Relaxed crystal structures

Sn5Te6 (C2/m), relaxed in r2SCAN+rVV10:
{"group": "C2/m", "cell": {"a": 7.546, "b": 13.098, "c": 7.6, "beta": 109.73}, "sites": [["Sn", "2a", 0, 0, 0], ["Sn", "4g", 0, 0.3241, 0], ["Sn", "4h", 0, 0.1607, 0.5], ["Te", "4i", 0.2524, 0, 0.7529], ["Te", "8j", 0.2553, 0.1645, 0.256]]}

Pb5Se6 (C2/m), relaxed in r2SCAN+rVV10:
{"group": "C2/m", "cell": {"a": 7.329, "b": 12.671, "c": 7.359, "beta": 109.19}, "sites": [["Pb", "2a", 0, 0, 0], ["Pb", "4g", 0, 0.3329, 0], ["Pb", "4h", 0, 0.165, 0.5], ["Se", "4i", 0.2466, 0, 0.7424], ["Se", "8j", 0.2474, 0.1685, 0.2486]]}

Sn5S6 (C2/m), relaxed in r2SCAN+rVV10:
{"group": "C2/m", "cell": {"a": 7.459, "b": 11.116, "c": 7.06, "beta": 103.26}, "sites": [["Sn", "2a", 0, 0, 0], ["Sn", "4g", 0, 0.3411, 0], ["Sn", "4h", 0, 0.1711, 0.5], ["S", "4i", 0.1879, 0, 0.721], ["S", "8j", 0.2007, 0.1633, 0.2]]}

Pb5Te6 (C2/m), relaxed in r2SCAN+rVV10:
{"group": "C2/m", "cell": {"a": 7.701, "b": 13.5, "c": 7.785, "beta": 110.2}, "sites": [["Pb", "2a", 0, 0, 0], ["Pb", "4g", 0, 0.3182, 0], ["Pb", "4h", 0, 0.1595, 0.5], ["Te", "4i", 0.2616, 0, 0.7564], ["Te", "8j", 0.264, 0.1608, 0.2623]]}

Ge5Se6 (C2/m), relaxed in r2SCAN:
{"group": "C2/m", "cell": {"a": 6.704, "b": 11.73, "c": 6.752, "beta": 109.15}, "sites": [["Ge", "2a", 0, 0, 0], ["Ge", "4g", 0, 0.3206, 0], ["Ge", "4h", 0, 0.1549, 0.5], ["Se", "4i", 0.2403, 0, 0.7432], ["Se", "8j", 0.2433, 0.1686, 0.2447]]}
